Relaxed structures from a DFT study of TiCl4 adsorbed on bare monoclinic ZrO2(001)

They can include metastable forms and reference structures, such as a clean host or a free molecule. Learned potentials proposed many of the starting structures, and made any amorphous part.

A slab (Cl4O64TiZr32), relaxed in r2SCAN+rVV10 with the first 24 atoms held:
101
Lattice="10.2553 0 0 0 10.4642 0 0 0 31" pbc="T T F"
O 4.068 3.734 5
O 9.196 3.734 5
O 4.068 8.966 5
O 9.196 8.966 5
O 1.314 1.067 5.239
O 6.441 1.067 5.239
O 1.314 6.299 5.239
O 6.441 6.299 5.239
Zr 2.827 5.001 5.897
Zr 7.954 5.001 5.897
Zr 2.827 10.233 5.897
Zr 7.954 10.233 5.897
Zr 0.121 2.426 6.085
Zr 5.249 2.426 6.085
Zr 0.121 7.658 6.085
Zr 5.249 7.658 6.085
O 1.55 3.726 6.686
O 6.678 3.726 6.686
O 1.55 8.959 6.686
O 6.678 8.959 6.686
O 3.697 1.302 6.989
O 8.825 1.302 6.989
O 3.697 6.534 6.989
O 8.825 6.534 6.989
O 3.956 3.994 7.606
O 9.082 3.988 7.613
O 3.959 9.218 7.601
O 9.074 9.223 7.614
O 0.932 1.578 7.968
O 6.065 1.574 7.958
O 0.93 6.81 7.979
O 6.057 6.816 7.969
Zr 2.499 2.831 8.495
Zr 7.621 2.832 8.504
Zr 2.498 8.069 8.498
Zr 7.614 8.07 8.511
Zr 4.822 0.225 8.805
Zr 9.929 0.24 8.808
Zr 4.805 5.475 8.814
Zr 9.943 5.459 8.818
O 1.224 4.161 9.345
O 6.368 4.198 9.327
O 1.219 9.407 9.336
O 6.35 9.393 9.372
O 3.286 1.321 9.714
O 8.391 1.316 9.722
O 3.268 6.566 9.737
O 8.399 6.557 9.746
O 3.628 3.904 10.221
O 8.761 3.895 10.244
O 3.603 9.12 10.218
O 8.732 9.122 10.247
O 0.525 1.043 10.648
O 5.682 1.068 10.611
O 0.506 6.248 10.68
O 5.662 6.306 10.653
Zr 7.213 4.998 11.144
Zr 2.066 10.205 11.136
Zr 2.068 4.951 11.18
Zr 7.222 10.259 11.179
Zr 4.444 2.421 11.445
Zr 9.581 2.43 11.508
Zr 4.354 7.61 11.499
Zr 9.515 7.627 11.488
O 6.011 3.635 11.964
O 0.791 8.892 12.006
O 0.903 3.602 12.069
O 5.803 9.063 12.099
O 2.909 1.281 12.314
O 8.108 1.28 12.36
O 2.914 6.405 12.375
O 7.976 6.52 12.4
O 3.159 9.099 12.893
O 8.284 9.197 12.937
O 3.285 3.851 12.958
O 8.347 3.973 12.971
O 5.359 1.542 13.262
O 5.263 6.786 13.32
O 0.247 1.535 13.363
O 0.122 6.761 13.35
Zr 1.976 2.461 13.848
Zr 4.3 0.001 13.932
Zr 6.806 2.83 13.898
Zr 1.578 8.062 13.916
Zr 6.736 8.063 13.858
Zr 9.182 0.239 14.103
Zr 3.995 5.444 14.129
Zr 8.97 5.588 14.108
O 5.647 4.257 14.635
O 0.479 4.307 14.718
O 0.361 9.37 14.764
O 2.936 1.037 14.872
O 5.638 9.35 14.873
O 7.834 1.387 14.955
O 2.793 6.836 14.959
O 7.891 6.934 15.013
Cl 2.944 3.791 16.095
Cl 8.347 4.208 16.34
Ti 0.466 3.99 16.415
Cl 0.428 1.75 16.665
Cl 0.707 5.744 17.737

A slab (Cl4O64TiZr32), relaxed in r2SCAN+rVV10 with the first 24 atoms held:
101
Lattice="10.2553 0 0 0 10.4642 0 0 0 31" pbc="T T F"
O 4.068 3.734 5
O 9.196 3.734 5
O 4.068 8.966 5
O 9.196 8.966 5
O 1.314 1.067 5.239
O 6.441 1.067 5.239
O 1.314 6.299 5.239
O 6.441 6.299 5.239
Zr 2.827 5.001 5.897
Zr 7.954 5.001 5.897
Zr 2.827 10.233 5.897
Zr 7.954 10.233 5.897
Zr 0.121 2.426 6.085
Zr 5.249 2.426 6.085
Zr 0.121 7.658 6.085
Zr 5.249 7.658 6.085
O 1.55 3.726 6.686
O 6.678 3.726 6.686
O 1.55 8.959 6.686
O 6.678 8.959 6.686
O 3.697 1.302 6.989
O 8.825 1.302 6.989
O 3.697 6.534 6.989
O 8.825 6.534 6.989
O 3.954 3.988 7.613
O 9.083 3.995 7.607
O 3.947 9.223 7.614
O 9.086 9.218 7.601
O 0.937 1.575 7.959
O 6.059 1.578 7.968
O 0.929 6.816 7.969
O 6.058 6.81 7.979
Zr 2.493 2.832 8.504
Zr 7.626 2.831 8.495
Zr 2.486 8.071 8.511
Zr 7.625 8.069 8.498
Zr 4.801 0.241 8.808
Zr 9.949 0.225 8.805
Zr 4.814 5.459 8.819
Zr 9.933 5.475 8.814
O 1.24 4.198 9.327
O 6.352 4.162 9.345
O 6.347 9.407 9.336
O 1.223 9.394 9.372
O 3.263 1.317 9.723
O 8.413 1.321 9.714
O 3.271 6.558 9.746
O 8.396 6.566 9.737
O 3.633 3.896 10.245
O 8.756 3.905 10.221
O 3.604 9.123 10.248
O 8.731 9.12 10.218
O 5.652 1.044 10.649
O 0.554 1.069 10.612
O 5.633 6.249 10.68
O 0.534 6.306 10.653
Zr 2.086 4.999 11.144
Zr 7.193 10.206 11.136
Zr 7.196 4.953 11.18
Zr 2.094 10.26 11.18
Zr 9.572 2.421 11.446
Zr 4.453 2.431 11.508
Zr 4.387 7.628 11.488
Zr 9.482 7.611 11.499
O 0.883 3.635 11.964
O 5.918 8.892 12.006
O 6.031 3.603 12.068
O 0.676 9.064 12.098
O 8.037 1.282 12.315
O 2.98 1.281 12.36
O 8.042 6.407 12.376
O 2.848 6.521 12.4
O 8.287 9.101 12.893
O 3.156 9.199 12.937
O 8.413 3.852 12.959
O 3.219 3.974 12.971
O 0.231 1.544 13.263
O 0.136 6.787 13.321
O 5.374 1.537 13.365
O 5.25 6.762 13.351
Zr 7.102 2.465 13.849
Zr 9.425 0.004 13.933
Zr 1.679 2.832 13.899
Zr 1.608 8.065 13.859
Zr 6.706 8.063 13.916
Zr 4.055 0.241 14.103
Zr 9.123 5.446 14.13
Zr 3.842 5.59 14.108
O 0.521 4.259 14.635
O 5.606 4.305 14.718
O 5.489 9.372 14.764
O 8.062 1.04 14.873
O 0.509 9.352 14.873
O 2.709 1.39 14.956
O 7.922 6.838 14.959
O 2.762 6.936 15.014
Cl 8.072 3.793 16.095
Cl 3.221 4.214 16.345
Ti 5.593 3.992 16.417
Cl 5.556 1.755 16.673
Cl 5.841 5.747 17.737

A slab (Cl4O64TiZr32), relaxed in r2SCAN+rVV10 with the first 24 atoms held:
101
Lattice="10.2553 0 0 0 10.4642 0 0 0 31" pbc="T T F"
O 4.068 3.734 5
O 9.196 3.734 5
O 4.068 8.966 5
O 9.196 8.966 5
O 1.314 1.067 5.239
O 6.441 1.067 5.239
O 1.314 6.299 5.239
O 6.441 6.299 5.239
Zr 2.827 5.001 5.897
Zr 7.954 5.001 5.897
Zr 2.827 10.233 5.897
Zr 7.954 10.233 5.897
Zr 0.121 2.426 6.085
Zr 5.249 2.426 6.085
Zr 0.121 7.658 6.085
Zr 5.249 7.658 6.085
O 1.55 3.726 6.686
O 6.678 3.726 6.686
O 1.55 8.959 6.686
O 6.678 8.959 6.686
O 3.697 1.302 6.989
O 8.825 1.302 6.989
O 3.697 6.534 6.989
O 8.825 6.534 6.989
O 3.955 3.995 7.599
O 9.075 3.984 7.625
O 3.956 9.216 7.603
O 9.073 9.222 7.617
O 6.071 1.573 7.943
O 0.942 1.564 7.954
O 0.938 6.793 7.974
O 6.061 6.816 7.967
Zr 2.502 2.825 8.49
Zr 7.609 2.837 8.517
Zr 2.493 8.068 8.497
Zr 7.609 8.076 8.517
Zr 4.828 0.229 8.796
Zr 9.929 0.246 8.801
Zr 4.809 5.473 8.813
Zr 9.942 5.456 8.824
O 6.366 4.201 9.348
O 1.202 9.394 9.346
O 1.188 4.109 9.384
O 6.35 9.397 9.378
O 3.303 1.327 9.704
O 8.406 1.325 9.715
O 3.266 6.564 9.739
O 8.405 6.564 9.75
O 3.624 3.909 10.184
O 3.588 9.116 10.219
O 8.755 3.915 10.277
O 8.726 9.139 10.257
O 0.56 1.082 10.632
O 5.721 1.102 10.565
O 5.66 6.321 10.644
O 0.52 6.256 10.661
Zr 2.056 10.188 11.143
Zr 2.065 4.934 11.18
Zr 7.222 5.03 11.179
Zr 7.224 10.294 11.179
Zr 4.468 2.44 11.419
Zr 9.625 2.457 11.505
Zr 4.327 7.596 11.492
Zr 9.527 7.628 11.473
O 6.027 3.657 11.98
O 0.771 8.901 12.027
O 5.757 9.095 12.082
O 0.859 3.699 12.193
O 2.973 1.232 12.301
O 8.152 1.329 12.34
O 2.873 6.396 12.379
O 7.952 6.606 12.412
O 3.348 3.802 12.838
O 3.131 9.088 12.91
O 8.312 4.087 13.047
O 8.243 9.245 12.951
O 5.442 1.509 13.189
O 0.293 1.526 13.331
O 0.118 6.736 13.316
O 5.25 6.747 13.279
Zr 2.034 2.434 13.821
Zr 6.657 8.111 13.814
Zr 4.314 0.026 13.884
Zr 6.808 2.846 13.905
Zr 1.58 8.024 13.948
Zr 9.199 0.253 14.082
Zr 3.963 5.412 14.1
Zr 8.889 5.749 14.197
O 5.535 4.177 14.697
O 0.39 9.39 14.751
O 3.124 1.196 14.904
O 7.828 1.366 14.93
O 2.932 6.889 14.948
O 5.596 9.371 14.869
O 1.999 4.17 15.101
O 7.699 6.963 15.056
Cl 8.718 4.015 16.11
Cl 0.285 6.431 16.324
Cl 0.674 1.876 16.468
Ti 0.942 4.157 16.499
Cl 2.124 4.384 18.314

A slab (Cl4O64TiZr32), relaxed in r2SCAN+rVV10 with the first 24 atoms held:
101
Lattice="10.2553 0 0 0 10.4642 0 0 0 31" pbc="T T F"
O 4.068 3.734 5
O 9.196 3.734 5
O 4.068 8.966 5
O 9.196 8.966 5
O 1.314 1.067 5.239
O 6.441 1.067 5.239
O 1.314 6.299 5.239
O 6.441 6.299 5.239
Zr 2.827 5.001 5.897
Zr 7.954 5.001 5.897
Zr 2.827 10.233 5.897
Zr 7.954 10.233 5.897
Zr 0.121 2.426 6.085
Zr 5.249 2.426 6.085
Zr 0.121 7.658 6.085
Zr 5.249 7.658 6.085
O 1.55 3.726 6.686
O 6.678 3.726 6.686
O 1.55 8.959 6.686
O 6.678 8.959 6.686
O 3.697 1.302 6.989
O 8.825 1.302 6.989
O 3.697 6.534 6.989
O 8.825 6.534 6.989
O 3.953 3.994 7.602
O 9.091 3.983 7.602
O 3.946 9.216 7.618
O 9.081 9.226 7.609
O 0.938 1.573 7.959
O 6.06 1.581 7.959
O 0.935 6.804 7.974
O 6.052 6.826 7.981
Zr 2.496 2.834 8.499
Zr 7.629 2.83 8.498
Zr 2.479 8.078 8.516
Zr 7.619 8.072 8.5
Zr 4.821 0.229 8.803
Zr 9.928 0.249 8.806
Zr 9.946 5.449 8.815
Zr 4.81 5.467 8.816
O 6.398 4.225 9.298
O 1.208 4.136 9.38
O 1.206 9.412 9.363
O 6.355 9.396 9.352
O 3.285 1.324 9.731
O 8.393 1.312 9.706
O 8.396 6.554 9.742
O 3.252 6.558 9.752
O 3.633 3.904 10.189
O 8.791 3.908 10.223
O 8.725 9.126 10.237
O 3.574 9.114 10.262
O 5.68 1.035 10.598
O 0.558 1.103 10.633
O 0.522 6.277 10.648
O 5.611 6.25 10.692
Zr 7.232 4.994 11.145
Zr 2.118 5.02 11.169
Zr 2.056 10.223 11.175
Zr 7.209 10.252 11.156
Zr 4.43 2.407 11.428
Zr 9.657 2.502 11.509
Zr 4.327 7.59 11.526
Zr 9.486 7.607 11.46
O 6.082 3.537 11.876
O 0.734 8.927 12.035
O 5.835 8.977 12.033
O 0.925 3.748 12.182
O 8.154 1.322 12.316
O 2.919 1.28 12.372
O 2.851 6.448 12.427
O 7.946 6.555 12.389
O 3.46 3.821 12.856
O 8.372 4.028 12.911
O 3.106 9.143 12.973
O 8.253 9.216 12.951
O 5.396 1.461 13.228
O 0.307 1.574 13.316
O 0.086 6.738 13.286
O 5.224 6.792 13.35
Zr 6.947 2.676 13.752
Zr 1.957 2.678 13.882
Zr 1.498 8.072 13.909
Zr 6.638 8.142 13.865
Zr 4.138 0.144 14.014
Zr 9.252 0.242 14.004
Zr 4.248 5.246 14.184
Zr 8.916 5.67 14.163
O 5.85 4.137 14.551
O 0.454 9.499 14.738
O 5.509 9.424 14.84
O 7.911 1.324 14.926
O 2.924 1.352 14.99
O 7.668 6.853 15.011
O 2.773 6.902 15.066
O 2.511 4.305 15.194
Cl 9.935 3.694 15.46
Cl 0.158 6.832 16.273
Ti 2.252 5.655 16.353
Cl 4.597 5.728 16.78
Cl 1.854 5.046 18.458

A slab (Cl4O64TiZr32), relaxed in r2SCAN+rVV10 with the first 24 atoms held:
101
Lattice="10.2553 0 0 0 10.4642 0 0 0 31" pbc="T T F"
O 4.068 3.734 5
O 9.196 3.734 5
O 4.068 8.966 5
O 9.196 8.966 5
O 1.314 1.067 5.239
O 6.441 1.067 5.239
O 1.314 6.299 5.239
O 6.441 6.299 5.239
Zr 2.827 5.001 5.897
Zr 7.954 5.001 5.897
Zr 2.827 10.233 5.897
Zr 7.954 10.233 5.897
Zr 0.121 2.426 6.085
Zr 5.249 2.426 6.085
Zr 0.121 7.658 6.085
Zr 5.249 7.658 6.085
O 1.55 3.726 6.686
O 6.678 3.726 6.686
O 1.55 8.959 6.686
O 6.678 8.959 6.686
O 3.697 1.302 6.989
O 8.825 1.302 6.989
O 3.697 6.534 6.989
O 8.825 6.534 6.989
O 3.958 3.994 7.596
O 9.092 3.985 7.595
O 3.95 9.214 7.609
O 9.083 9.23 7.608
O 0.927 1.58 7.98
O 6.058 1.579 7.959
O 0.932 6.808 7.978
O 6.05 6.826 7.985
Zr 2.507 2.827 8.495
Zr 7.633 2.826 8.491
Zr 2.487 8.071 8.506
Zr 7.624 8.069 8.5
Zr 4.823 0.222 8.801
Zr 9.924 0.243 8.82
Zr 9.949 5.445 8.816
Zr 4.811 5.461 8.818
O 6.399 4.221 9.294
O 1.226 4.146 9.364
O 1.216 9.417 9.351
O 6.358 9.389 9.352
O 3.281 1.31 9.725
O 8.378 1.301 9.709
O 8.39 6.544 9.749
O 3.244 6.549 9.755
O 3.649 3.892 10.18
O 8.798 3.895 10.197
O 3.581 9.099 10.239
O 8.732 9.113 10.227
O 5.68 1.024 10.597
O 0.528 1.069 10.699
O 5.599 6.238 10.706
O 0.509 6.255 10.664
Zr 7.239 4.986 11.137
Zr 7.224 10.256 11.148
Zr 2.122 5.002 11.155
Zr 2.061 10.201 11.156
Zr 4.474 2.415 11.433
Zr 9.629 2.523 11.524
Zr 4.32 7.591 11.522
Zr 9.468 7.591 11.477
O 6.132 3.504 11.869
O 0.734 8.904 12.017
O 5.799 9.015 12.036
O 0.947 3.706 12.141
O 8.153 1.32 12.329
O 2.934 1.263 12.352
O 2.842 6.436 12.44
O 7.892 6.557 12.4
O 3.458 3.833 12.828
O 8.405 4.036 12.859
O 3.102 9.129 12.948
O 8.249 9.194 12.901
O 5.407 1.499 13.256
O 0.048 6.731 13.311
O 5.185 6.816 13.367
O 0.225 1.696 13.468
Zr 2.005 2.593 13.806
Zr 6.991 2.716 13.818
Zr 1.499 8.044 13.883
Zr 6.607 8.18 13.852
Zr 4.171 0.133 13.989
Zr 9.232 0.203 13.997
Zr 4.16 5.29 14.149
Zr 8.807 5.704 14.193
O 5.755 4.166 14.446
O 0.44 9.439 14.731
O 7.813 1.124 14.901
O 5.47 9.403 14.872
O 2.948 1.306 14.98
O 7.617 6.945 15.028
O 2.159 4.246 15.108
O 2.694 6.837 15.102
Cl 8.672 3.788 15.781
Ti 2.115 5.54 16.339
Cl 0.032 6.653 16.306
Cl 4.447 5.448 16.762
Cl 1.693 4.775 18.388
